Relaxed point defects in Zr4N5 (C2/m)

Each is one defect in a periodic cell, named by the atoms that it adds and removes. Nearby atoms may have rearranged, and its site needn't be the most stable one. Unless it was free, the lattice is the bulk crystal's, which may come from another functional.

One interstitial N atom (N41Zr32), relaxed in r2SCAN with the lattice free:
73
Lattice="4.3667 6.4398 -6.8708 -8.7334 0 13.7416 10.8222 0 -0.0342" pbc="T T T"
Zr 8.334 6.436 -6.089
N 12.209 6.436 -5.617
Zr 10.903 4.816 -4.719
Zr 5.466 6.436 -4.74
N 4.051 4.812 -4.323
N 9.471 6.436 -4.327
N 5.62 6.436 -2.657
N 5.68 3.231 -2.606
N 11.093 4.824 -2.624
Zr 9.649 3.222 -2.234
Zr 4.218 4.817 -2.227
Zr 9.656 6.436 -2.225
N 8.344 4.812 -1.39
N 8.343 1.608 -1.323
N 2.929 3.213 -1.325
N 2.924 6.436 -1.318
Zr 6.784 6.436 -0.929
Zr 1.405 1.599 -0.835
Zr 6.811 3.234 -0.845
Zr 1.382 4.815 -0.801
N 5.356 4.811 -0.074
N 10.793 6.436 -0.051
N 5.39 1.606 -0.033
N 10.805 3.23 -0.029
Zr 9.376 1.633 0.748
Zr 3.981 6.436 0.746
Zr 3.982 3.218 0.77
Zr 9.351 4.889 0.823
N 7.67 6.436 0.936
N 7.835 3.221 1.249
N 2.437 1.594 1.26
N 2.45 4.821 1.259
Zr 6.572 4.855 2.15
Zr 6.536 1.615 2.151
Zr 1.137 3.212 2.165
Zr 1.17 6.436 2.191
N 8.26 6.436 2.212
N -0.316 1.62 2.548
N 5.113 3.223 2.542
N 5.104 6.436 2.534
N -0.21 4.811 2.572
N 6.726 1.607 4.247
N 1.313 3.201 4.265
N 6.689 4.822 4.29
N 1.341 6.436 4.274
Zr -0.148 1.614 4.644
Zr 5.283 3.21 4.637
Zr 5.288 6.436 4.639
Zr -0.107 4.83 4.656
N 3.977 1.62 5.481
N -1.438 3.219 5.546
N 3.977 4.823 5.548
N -1.419 6.436 5.547
Zr 2.444 3.198 6.025
Zr -2.962 4.832 6.036
Zr -2.985 1.616 6.069
Zr 2.454 6.436 6.055
N 0.989 1.621 6.797
N 6.438 3.202 6.841
N 1.023 4.826 6.838
N 6.43 6.436 6.839
Zr -0.385 3.213 7.641
Zr 5.009 4.798 7.619
Zr 4.984 1.542 7.694
N -1.916 1.61 8.13
N 3.468 3.211 8.12
N -1.93 4.837 8.131
Zr 2.205 1.577 9.02
Zr -3.23 3.22 9.036
N -4.577 1.62 9.443
N 0.746 3.208 9.413
N 2.322 1.609 11.161
Zr -4.474 1.601 11.527
